Relaxed structures from a DFT study of NMe3 adsorbed on bare TiN(100)

They can include metastable forms and reference structures, such as a clean host or a free molecule. Learned potentials proposed many of the starting structures, and made any amorphous part.

A slab (C3H9N53Ti52), relaxed in rev-vdW-DF2 with the first 52 atoms held:
117
Lattice="10.7851 0 0 0 10.7851 0 0 0 27.0378" pbc="T T F"
N 0 0 5.007
Ti 2.074 0.415 5.007
N 4.148 0.829 5.007
Ti 6.222 1.245 5.007
N 8.297 1.659 5.007
Ti 10.37 2.074 5.007
N 1.659 2.489 5.007
Ti 3.733 2.904 5.007
N 5.807 3.319 5.007
Ti 7.881 3.733 5.007
N 9.955 4.148 5.007
Ti 1.245 4.563 5.007
N 3.319 4.978 5.007
Ti 5.393 5.393 5.007
N 7.466 5.807 5.007
Ti 9.54 6.222 5.007
N 0.829 6.637 5.007
Ti 2.904 7.052 5.007
N 4.978 7.466 5.007
Ti 7.052 7.881 5.007
N 9.126 8.297 5.007
Ti 0.415 8.711 5.007
N 2.489 9.126 5.007
Ti 4.563 9.54 5.007
N 6.637 9.955 5.007
Ti 8.711 10.37 5.007
Ti 0 0 7.122
N 2.074 0.415 7.122
Ti 4.148 0.829 7.122
N 6.222 1.245 7.122
Ti 8.297 1.659 7.122
N 10.37 2.074 7.122
Ti 1.659 2.489 7.122
N 3.733 2.904 7.122
Ti 5.807 3.319 7.122
N 7.881 3.733 7.122
Ti 9.955 4.148 7.122
N 1.245 4.563 7.122
Ti 3.319 4.978 7.122
N 5.393 5.393 7.122
Ti 7.466 5.807 7.122
N 9.54 6.222 7.122
Ti 0.829 6.637 7.122
N 2.904 7.052 7.122
Ti 4.978 7.466 7.122
N 7.052 7.881 7.122
Ti 9.126 8.297 7.122
N 0.415 8.711 7.122
Ti 2.489 9.126 7.122
N 4.563 9.54 7.122
Ti 6.637 9.955 7.122
N 8.711 10.37 7.122
Ti 2.075 0.415 9.229
Ti 6.223 1.246 9.229
Ti 10.37 2.072 9.226
Ti 3.733 2.904 9.229
Ti 7.881 3.736 9.229
Ti 1.244 4.563 9.231
Ti 5.392 5.393 9.231
N 7.467 5.808 9.247
Ti 9.537 6.239 9.241
N 0.828 6.637 9.248
Ti 2.901 7.052 9.227
Ti 7.069 7.884 9.241
Ti 0.397 8.708 9.241
Ti 4.566 9.541 9.227
Ti 8.714 10.353 9.241
N 4.148 0.829 9.251
N 8.297 1.656 9.252
N 1.659 2.489 9.251
N 5.808 3.319 9.251
N 9.955 4.151 9.252
N 3.319 4.979 9.252
N 4.981 7.468 9.251
N 9.126 8.296 9.263
N 2.486 9.125 9.251
N 6.638 9.955 9.251
N 0 10.783 9.252
Ti 0.002 0.005 11.24
Ti 4.147 0.829 11.243
Ti 8.296 1.663 11.241
Ti 1.659 2.49 11.244
Ti 5.808 3.317 11.244
Ti 9.957 4.143 11.239
Ti 3.32 4.979 11.244
Ti 7.462 5.801 11.238
Ti 0.836 6.636 11.238
Ti 4.972 7.468 11.239
Ti 2.493 9.128 11.239
Ti 6.633 9.961 11.239
Ti 9.124 8.288 11.346
N 2.075 0.416 11.398
N 6.222 1.246 11.399
N 10.371 2.074 11.4
N 3.733 2.904 11.398
N 7.881 3.733 11.401
N 1.246 4.561 11.399
N 5.391 5.393 11.4
N 9.545 6.211 11.389
N 2.904 7.052 11.4
N 7.041 7.881 11.39
N 0.423 8.715 11.391
N 4.562 9.542 11.399
N 8.709 10.378 11.391
H 8.494 6.111 13.845
N 9.101 8.132 13.819
H 10.755 6.823 13.915
H 7.157 7.31 13.904
H 0.379 8.564 13.996
H 7.662 9.66 14.067
H 9.352 10.215 14.091
C 8.169 7.078 14.261
C 10.447 7.8 14.321
C 8.676 9.412 14.412
H 8.159 6.999 15.366
H 10.449 7.732 15.427
H 8.673 9.352 15.518

A slab (C3H9N53Ti52), relaxed in vdW-DF2 with the first 52 atoms held:
117
Lattice="11.0371 0 0 0 11.0371 0 0 0 27.6696" pbc="T T F"
N 0 0 5.124
Ti 2.122 0.424 5.124
N 4.245 0.849 5.124
Ti 6.367 1.274 5.124
N 8.491 1.698 5.124
Ti 10.613 2.122 5.124
N 1.698 2.547 5.124
Ti 3.821 2.972 5.124
N 5.943 3.396 5.124
Ti 8.065 3.821 5.124
N 10.188 4.245 5.124
Ti 1.274 4.67 5.124
N 3.396 5.094 5.124
Ti 5.519 5.519 5.124
N 7.641 5.943 5.124
Ti 9.763 6.367 5.124
N 0.849 6.792 5.124
Ti 2.972 7.217 5.124
N 5.094 7.641 5.124
Ti 7.217 8.065 5.124
N 9.339 8.491 5.124
Ti 0.424 8.915 5.124
N 2.547 9.339 5.124
Ti 4.67 9.763 5.124
N 6.792 10.188 5.124
Ti 8.915 10.613 5.124
Ti 0 0 7.288
N 2.122 0.424 7.288
Ti 4.245 0.849 7.288
N 6.367 1.274 7.288
Ti 8.491 1.698 7.288
N 10.613 2.122 7.288
Ti 1.698 2.547 7.288
N 3.821 2.972 7.288
Ti 5.943 3.396 7.288
N 8.065 3.821 7.288
Ti 10.188 4.245 7.288
N 1.274 4.67 7.288
Ti 3.396 5.094 7.288
N 5.519 5.519 7.288
Ti 7.641 5.943 7.288
N 9.763 6.367 7.288
Ti 0.849 6.792 7.288
N 2.972 7.217 7.288
Ti 5.094 7.641 7.288
N 7.217 8.065 7.288
Ti 9.339 8.491 7.288
N 0.424 8.915 7.288
Ti 2.547 9.339 7.288
N 4.67 9.763 7.288
Ti 6.792 10.188 7.288
N 8.915 10.613 7.288
Ti 2.124 0.425 9.446
Ti 6.368 1.275 9.446
Ti 10.613 2.119 9.443
Ti 3.821 2.972 9.447
Ti 8.066 3.825 9.445
Ti 1.274 4.669 9.448
Ti 5.518 5.519 9.448
Ti 2.968 7.217 9.444
Ti 4.674 9.764 9.444
N 4.245 0.848 9.478
N 8.491 1.695 9.48
N 1.697 2.547 9.478
N 5.944 3.396 9.478
N 10.187 4.248 9.48
N 3.396 5.095 9.478
N 7.641 5.944 9.474
Ti 9.76 6.39 9.465
N 0.848 6.792 9.475
N 5.097 7.643 9.479
Ti 7.24 8.069 9.464
N 9.339 8.49 9.49
Ti 0.401 8.911 9.464
N 2.544 9.338 9.479
N 6.794 10.188 9.478
Ti 8.918 10.589 9.464
N 0 11.036 9.479
Ti 0.005 0.009 11.509
Ti 4.242 0.848 11.514
Ti 8.491 1.702 11.51
Ti 1.698 2.551 11.514
Ti 5.944 3.392 11.514
Ti 10.189 4.241 11.51
Ti 3.401 5.095 11.514
Ti 7.634 5.933 11.505
Ti 0.86 6.787 11.506
Ti 5.089 7.643 11.509
Ti 2.551 9.341 11.509
Ti 6.785 10.196 11.509
Ti 9.338 8.484 11.63
N 0.435 8.919 11.649
N 8.912 10.623 11.648
N 2.124 0.426 11.653
N 6.367 1.274 11.654
N 10.614 2.123 11.655
N 3.821 2.972 11.652
N 8.065 3.82 11.655
N 1.276 4.668 11.653
N 5.518 5.518 11.655
N 9.768 6.356 11.651
N 2.972 7.216 11.655
N 7.205 8.064 11.65
N 4.669 9.765 11.654
N 9.328 8.377 14.208
H 8.688 6.357 14.277
H 10.993 7.069 14.322
H 7.375 7.558 14.323
H 0.365 8.796 14.376
H 7.905 9.935 14.438
H 9.59 10.471 14.451
C 8.378 7.324 14.677
C 10.692 8.043 14.714
C 8.909 9.688 14.784
H 8.371 7.265 15.775
H 10.703 7.995 15.813
H 8.908 9.65 15.883
